Relaxed structures: Pm-3m KMgF3(100) on Cmcm Sr3Sn2O7(100)

2 cells of KMgF3(100) on 1 of Sr3Sn2O7(100), with [01-1] along [001]; the film is strained by +3.7% and +2.2% in the plane and −1.3% along its normal. The learned potential PET-MAD placed the film on the substrate, for up to three pairs of terminations. DFT then relaxed up to 6 Å on each side of the interface, with the rest of the substrate held and the rest of the film rigid, and the same atoms of each slab alone.

The interface (30 F, 10 K, 10 Mg, 28 O, 8 Sn and 12 Sr atoms), relaxed in r2SCAN+rVV10:
98
Lattice="5.7091 0 0 0 5.7909 0 0 0 51.2" pbc="T T F"
O 1.438 1.78 6.698
O 4.27 4.007 6.699
Sr 4.271 1.554 6.919
Sr 1.43 4.234 6.92
O 5.701 0.005 8.442
O 2.845 5.782 8.456
Sn 1.426 1.437 8.697
Sn 4.282 4.35 8.697
O 0.005 2.9 9.007
O 2.86 2.887 9.015
O 1.421 1.052 10.717
Sr 4.281 1.466 10.727
Sr 1.431 4.325 10.726
O 4.282 4.738 10.716
O 0 2.896 12.437
O 2.854 2.896 12.437
Sn 1.427 1.442 12.733
Sn 4.282 4.349 12.733
O 0 0 12.975
O 2.854 0 12.975
Sr 4.282 1.51 14.548
Sr 1.427 4.281 14.548
O 1.427 1.758 14.759
O 4.282 4.033 14.759
O 4.282 1.137 16.931
O 1.427 4.654 16.931
Sr 1.427 1.386 17.142
Sr 4.282 4.405 17.142
O 0 2.896 18.715
O 2.854 2.896 18.715
Sn 4.282 1.453 18.957
Sn 1.427 4.338 18.957
O 0 0 19.253
O 2.854 0 19.253
Sr 1.49 1.44 20.977
O 4.219 1.826 20.975
O 1.363 3.965 20.975
Sr 4.345 4.351 20.977
O 0.184 0.217 22.735
O 3.038 5.574 22.733
Sn 4.246 1.453 22.988
Sn 1.391 4.338 22.988
O 2.598 2.671 23.229
O 5.452 3.12 23.23
Sr 1.268 1.402 24.926
Sr 4.122 4.39 24.927
O 4.309 1.129 24.979
O 1.457 4.662 24.979
F 2.781 2.865 26.804
F 5.635 2.926 26.803
Mg 4.228 1.419 26.906
Mg 1.373 4.372 26.906
F 5.696 0.029 27.094
F 2.841 5.762 27.095
K 1.391 1.461 28.924
F 4.239 1.559 28.878
F 1.383 4.232 28.878
K 4.246 4.33 28.924
F 2.814 0 30.811
F 5.669 0 30.811
Mg 4.242 1.456 30.838
Mg 1.387 4.334 30.838
F 2.815 2.896 30.869
F 5.669 2.895 30.869
K 1.387 1.448 32.795
F 4.241 1.448 32.795
F 1.387 4.343 32.795
K 4.241 4.343 32.795
F 2.814 0 34.744
F 5.669 0 34.744
Mg 4.241 1.448 34.744
F 2.814 2.895 34.744
F 5.669 2.895 34.744
Mg 1.387 4.343 34.744
K 1.387 1.448 36.692
F 4.241 1.448 36.692
F 1.387 4.343 36.692
K 4.241 4.343 36.692
F 2.814 0 38.641
F 5.669 0 38.641
Mg 4.241 1.448 38.641
F 2.814 2.895 38.641
F 5.669 2.895 38.641
Mg 1.387 4.343 38.641
K 1.385 1.446 40.579
F 4.241 1.449 40.599
F 1.386 4.345 40.599
K 4.239 4.342 40.579
F 2.816 0.001 42.542
F 5.67 0.002 42.543
F 2.816 2.897 42.543
F 5.67 2.896 42.542
Mg 4.241 1.448 42.564
Mg 1.386 4.344 42.564
K 1.389 1.451 44.4
K 4.244 4.346 44.4
F 4.239 1.45 44.512
F 1.385 4.346 44.512

The strained slab of Pm-3m KMgF3(100) alone (30 F, 10 K and 10 Mg atoms), relaxed in r2SCAN+rVV10:
50
Lattice="5.7091 0 0 0 5.7909 0 0 0 30.72" pbc="T T F"
F 2.812 0.002 6.54
F 2.813 2.895 6.539
F 5.668 2.895 6.54
F 5.665 5.788 6.537
Mg 4.242 1.447 6.643
Mg 1.387 4.344 6.644
K 1.386 1.451 8.498
K 4.24 4.34 8.494
F 4.241 1.446 8.559
F 1.387 4.344 8.561
Mg 4.242 1.446 10.515
F 2.814 2.893 10.505
F 5.669 2.894 10.507
Mg 1.388 4.342 10.516
F 2.814 5.79 10.508
F 5.669 5.789 10.507
K 1.387 1.447 12.466
F 4.242 1.447 12.466
F 1.387 4.342 12.466
K 4.242 4.342 12.466
Mg 4.242 1.447 14.415
F 2.815 2.895 14.415
F 5.669 2.895 14.415
Mg 1.387 4.342 14.415
F 2.815 5.79 14.415
F 5.669 5.79 14.415
K 1.387 1.447 16.363
F 4.242 1.447 16.363
F 1.387 4.342 16.363
K 4.242 4.342 16.363
Mg 4.242 1.447 18.312
F 2.815 2.895 18.312
F 5.669 2.895 18.312
Mg 1.387 4.342 18.312
F 2.815 5.79 18.312
F 5.669 5.79 18.312
K 1.385 1.445 20.25
K 4.24 4.341 20.25
F 4.241 1.448 20.27
F 1.387 4.344 20.27
F 2.816 0 22.213
F 5.671 0.001 22.214
Mg 4.241 1.448 22.235
F 2.816 2.896 22.214
F 5.671 2.895 22.213
Mg 1.387 4.343 22.235
K 1.389 1.45 24.071
K 4.244 4.345 24.071
F 4.24 1.45 24.183
F 1.385 4.345 24.183

The interface (30 F, 10 K, 10 Mg, 28 O, 8 Sn and 12 Sr atoms), relaxed in r2SCAN+rVV10:
98
Lattice="5.7091 0 0 0 5.7909 0 0 0 51.84" pbc="T T F"
O 1.438 1.78 6.766
O 4.27 4.007 6.766
Sr 4.271 1.554 6.986
Sr 1.43 4.234 6.987
O 5.701 0.005 8.51
O 2.845 5.782 8.524
Sn 1.426 1.437 8.764
Sn 4.282 4.35 8.765
O 0.005 2.9 9.074
O 2.86 2.887 9.082
O 1.421 1.052 10.784
Sr 4.281 1.466 10.795
Sr 1.431 4.325 10.793
O 4.282 4.738 10.784
O 0 2.896 12.505
O 2.854 2.896 12.505
Sn 1.427 1.442 12.8
Sn 4.282 4.349 12.8
O 0 0 13.043
O 2.854 0 13.043
Sr 4.282 1.51 14.615
Sr 1.427 4.281 14.615
O 1.427 1.758 14.827
O 4.282 4.033 14.827
O 4.282 1.137 16.999
O 1.427 4.654 16.999
Sr 1.427 1.386 17.21
Sr 4.282 4.405 17.21
O 0 2.896 18.783
O 2.854 2.896 18.783
Sn 4.282 1.453 19.025
Sn 1.427 4.338 19.025
O 0 0 19.321
O 2.854 0 19.321
Sr 1.484 1.44 21.037
O 4.223 1.823 21.044
O 1.368 3.968 21.043
Sr 4.339 4.352 21.037
O 0.159 0.195 22.795
O 3.014 5.598 22.795
Sn 4.242 1.458 23.064
Sn 1.387 4.335 23.064
O 2.607 2.682 23.276
O 5.462 3.11 23.276
Sr 1.256 1.357 24.902
Sr 4.111 4.436 24.902
O 4.324 1.157 25.074
O 1.47 4.635 25.074
F 1.316 1.498 27.413
F 4.171 4.298 27.413
K 4.158 1.45 27.583
K 1.304 4.346 27.583
F 2.734 0.001 29.398
F 5.589 0.004 29.398
Mg 1.308 1.455 29.388
F 2.734 2.9 29.427
F 5.589 2.897 29.427
Mg 4.162 4.341 29.388
F 1.308 1.441 31.351
K 4.162 1.448 31.369
K 1.308 4.348 31.369
F 4.162 4.355 31.351
F 2.735 0.003 33.309
F 5.589 0.003 33.309
Mg 1.307 1.45 33.309
F 2.735 2.898 33.309
F 5.589 2.898 33.309
Mg 4.162 4.346 33.309
F 1.307 1.45 35.257
K 4.162 1.45 35.257
K 1.307 4.346 35.257
F 4.162 4.346 35.257
F 2.735 0.003 37.206
F 5.589 0.003 37.206
Mg 1.307 1.45 37.206
F 2.735 2.898 37.206
F 5.589 2.898 37.206
Mg 4.162 4.346 37.206
F 1.307 1.45 39.155
K 4.162 1.45 39.155
K 1.307 4.346 39.155
F 4.162 4.346 39.155
F 5.588 0.004 41.114
Mg 1.311 1.451 41.105
F 2.734 2.9 41.114
F 5.587 2.895 41.115
Mg 4.165 4.346 41.105
F 2.733 5.79 41.115
F 1.308 1.452 43.059
K 4.16 1.45 43.12
K 1.306 4.346 43.12
F 4.162 4.347 43.059
Mg 1.306 1.452 44.977
Mg 4.161 4.347 44.977
F 2.73 0.001 45.078
F 5.587 0.005 45.078
F 2.733 2.9 45.078
F 5.585 2.897 45.078

The strained slab of Pm-3m KMgF3(100) alone (30 F, 10 K and 10 Mg atoms), relaxed in r2SCAN+rVV10:
50
Lattice="5.7091 0 0 0 5.7909 0 0 0 30.72" pbc="T T F"
F 1.303 1.453 6.542
F 4.158 4.348 6.542
K 4.16 1.453 6.652
K 1.305 4.348 6.652
F 2.731 0.004 8.514
F 5.586 0.004 8.514
Mg 1.304 1.452 8.484
F 2.732 2.9 8.514
F 5.586 2.9 8.514
Mg 4.159 4.348 8.484
F 1.304 1.452 10.454
K 4.159 1.453 10.472
K 1.305 4.348 10.472
F 4.159 4.348 10.454
F 2.732 0.004 12.411
F 5.586 0.004 12.411
Mg 1.305 1.452 12.411
F 2.732 2.9 12.411
F 5.586 2.9 12.411
Mg 4.159 4.347 12.411
F 1.305 1.452 14.36
K 4.159 1.452 14.36
K 1.305 4.347 14.36
F 4.159 4.347 14.36
F 2.732 0.004 16.308
F 5.586 0.004 16.308
Mg 1.305 1.452 16.308
F 2.732 2.9 16.308
F 5.586 2.9 16.308
Mg 4.159 4.347 16.308
F 1.305 1.452 18.257
K 4.159 1.452 18.257
K 1.305 4.347 18.257
F 4.159 4.347 18.257
F 2.73 0 20.218
F 5.585 0.005 20.216
Mg 1.308 1.452 20.208
F 2.731 2.901 20.216
F 5.585 2.896 20.218
Mg 4.162 4.347 20.208
F 1.305 1.453 22.162
K 4.157 1.452 22.223
K 1.303 4.347 22.223
F 4.16 4.348 22.162
Mg 1.304 1.453 24.079
Mg 4.158 4.348 24.079
F 2.727 0.003 24.181
F 5.585 0.006 24.18
F 2.73 2.902 24.18
F 5.582 2.898 24.181
